Relaxed crystal structures

AuI2Cl (C2/m), relaxed in r2SCAN+rVV10:
{"group": "C2/m", "cell": {"a": 7.824, "b": 11.318, "c": 6.617, "beta": 101.8}, "sites": [["Au", "4g", 0, 0.1598, 0], ["Cl", "4i", 0.1197, 0, 0.2336], ["I", "8j", 0.125, 0.3258, 0.2537]]}

AuI2Cl (I4/mcm), no spin, relaxed in r2SCAN+rVV10:
{"group": "I4/mcm", "cell": {"a": 12.017, "c": 7.789}, "sites": [["Au", "8h", 0.1049, 0.6049, 0], ["Cl", "8h", 0.4035, 0.9035, 0], ["I", "16k", 0.3213, 0.6096, 0]]}

AuI2Br (I4/mcm), relaxed in r2SCAN+rVV10:
{"group": "I4/mcm", "cell": {"a": 12.25, "c": 7.778}, "sites": [["Au", "8h", 0.1064, 0.6064, 0], ["Br", "8h", 0.3996, 0.8996, 0], ["I", "16k", 0.3196, 0.6079, 0]]}

AuI2Br (P-421m), no spin, relaxed in r2SCAN+rVV10:
{"group": "P-42_1m", "cell": {"a": 11.442, "c": 4.189}, "sites": [["Au", "4e", 0.1093, 0.6093, 0.7072], ["Br", "4e", 0.3938, 0.8938, 0.4485], ["I", "8f", 0.3301, 0.6119, 0.8768]]}

AuI2Cl (P-421m), relaxed in r2SCAN+rVV10:
{"group": "P-42_1m", "cell": {"a": 11.272, "c": 4.154}, "sites": [["Au", "4e", 0.1084, 0.6084, 0.7163], ["Cl", "4e", 0.3982, 0.8982, 0.4229], ["I", "8f", 0.3328, 0.6154, 0.877]]}

CsI3O2 (R-3m), relaxed in r2SCAN+rVV10:
{"group": "R-3m", "cell": {"a": 7.545, "c": 10.864}, "sites": [["Cs", "3a", 0, 0, 0], ["I", "9e", 0.5, 0, 0], ["O", "6c", 0, 0, 0.2962]]}

AuI2Cl (P-421m), relaxed in LDA:
{"group": "P-42_1m", "cell": {"a": 10.952, "c": 4.081}, "sites": [["Au", "4e", 0.11, 0.61, 0.7091], ["Cl", "4e", 0.3967, 0.8967, 0.4323], ["I", "8f", 0.339, 0.6194, 0.8773]]}

AuI2Cl (P41212), no spin, relaxed in r2SCAN+rVV10:
{"group": "P4_12_12", "cell": {"a": 11.105, "c": 4.193}, "sites": [["Au", "4a", 0.1073, 0.1073, 0], ["Cl", "4a", 0.5898, 0.5898, 0], ["I", "8b", 0.1231, 0.3314, 0.1901]]}

AuI2Br (P41212), relaxed in r2SCAN+rVV10:
{"group": "P4_12_12", "cell": {"a": 11.349, "c": 4.204}, "sites": [["Au", "4a", 0.109, 0.109, 0], ["Br", "4a", 0.595, 0.595, 0], ["I", "8b", 0.1209, 0.3305, 0.1813]]}
